Relaxed structures from a DFT study of these cases:
- bulk wurtzite Al0.75Y0.25N; ordered alloy with zigzag chains of the rarer cation, stress-free
- bulk fluorite-type CoSi2; stress-free
- a shorted capacitor of wurtzite Al0.75Y0.25N (0001) between Si-ended CoSi2(111) electrodes; 8 cation planes thick, ordered alloy with zigzag chains of the rarer cation, fluorite-type CoSi2 strained to fit the film, abrupt single-domain model

They can include metastable forms, forms that only their symmetry keeps from distorting, and reference structures, such as a clean host or a free molecule. Many lattices were held, and may come from another functional. Learned potentials proposed many of the starting structures, and made any amorphous part.

The film's bulk crystal (Al0.75Y0.25N), relaxed in r2SCAN+rVV10 with the lattice free:
{"group": "Cmc2_1", "cell": {"a": 6.688, "b": 11.144, "c": 5.12}, "sites": [["Al", "4a", 0, 0.4115, 0.5113], ["Al", "8b", 0.2479, 0.3354, 0.9976], ["N", "4a", 0, 0.0911, 0.5462], ["N", "4a", 0, 0.4179, 0.1303], ["N", "8b", 0.2156, 0.3199, 0.6383], ["Y", "4a", 0, 0.1027, 0.0004]]}

A periodic stack of film and electrode (24 Al, 9 Co, 32 N, 18 Si and 8 Y atoms), relaxed in r2SCAN+rVV10 with its third lattice vector free:
91
Lattice="6.4984 0 0 -3.4412 5.7344 0 2.7546 -0.4065 29.8746" pbc="T T T"
Y 6.251 0.118 -0.002
N 1.627 3.131 1.793
N 0.094 5.589 1.776
N 4.846 2.84 1.851
N 6.475 -0.021 2.297
Al -0.005 3.826 2.445
Y 1.845 1.07 2.543
Al 3.208 3.837 2.518
Al 4.884 0.962 2.557
N 4.624 1.057 4.381
N 3.163 3.544 4.363
N -0.086 3.794 4.402
N 1.715 0.987 4.848
Al 4.774 2.825 5.026
Al 3.277 -0.047 5.107
Al 1.557 2.856 5.1
Y 2.918 5.614 5.089
N 1.59 3.127 6.936
N 0.098 5.596 6.941
N 4.839 2.858 6.973
N 6.474 -0.058 7.405
Al -0.03 3.834 7.594
Al 4.901 0.962 7.663
Y 1.827 1.054 7.664
Al 3.198 3.809 7.664
N 4.636 1.06 9.498
N 3.157 3.528 9.499
N -0.094 3.798 9.54
N 1.707 0.981 9.984
Y 6.347 -0.135 10.222
Al 3.284 -0.043 10.231
Al 4.775 2.82 10.165
Al 1.546 2.854 10.23
N 3.557 -0.133 12.067
N 4.845 2.864 12.115
N 1.59 3.14 12.064
N 6.465 -0.064 12.527
Y 1.818 1.05 12.728
Al -0.019 3.847 12.743
Al 4.908 0.967 12.807
Al 3.199 3.809 12.8
N 3.182 3.548 14.64
N 4.678 1.076 14.652
N -0.072 3.818 14.705
N 1.74 1.005 14.993
Y 6.421 -0.102 15.325
Al 4.79 2.838 15.29
Al 3.284 0.019 15.363
Al 1.591 2.832 15.359
N 3.48 -0.079 17.215
N 1.591 3.065 17.213
N 4.831 2.878 17.258
N 6.45 -0.082 17.601
Al -0.043 3.859 17.716
Al 4.912 0.969 17.911
Al 3.168 3.8 17.974
Y 1.76 1.038 18.217
Si 0.564 3.115 20.232
Si 3.965 1.176 20.259
Si 3.773 4.954 20.343
Co 2.764 3.056 20.697
Co 6.146 1.168 20.828
Co -0.574 4.991 20.797
Si 1.617 4.973 21.517
Si 1.799 1.17 21.634
Si 4.936 3.037 21.607
Si 2.785 3.076 23.021
Si 6.12 1.164 23.09
Si -0.545 4.987 23.08
Co 1.645 4.981 23.778
Co 4.891 3.032 23.946
Co 1.826 1.194 23.98
Si 0.598 3.105 24.365
Si 3.79 4.996 24.411
Si 4.016 1.005 24.629
Si 1.882 4.621 26.104
Si 5.211 2.406 26.245
Si 2.236 0.602 26.281
Co 1.001 2.473 26.375
Co 4.178 4.393 26.459
Co 4.26 0.554 27.385
Si 6.638 0.638 27.434
Si 2.94 2.764 27.48
Si 6.317 4.088 27.492
N 7.178 0.721 29.111
N 2.697 3.278 29.227
N 5.998 3.413 29.186
N 4.436 0.634 29.562
Al 4.407 2.471 29.808
Al 7.493 2.468 29.793
Al 2.468 5.265 29.816
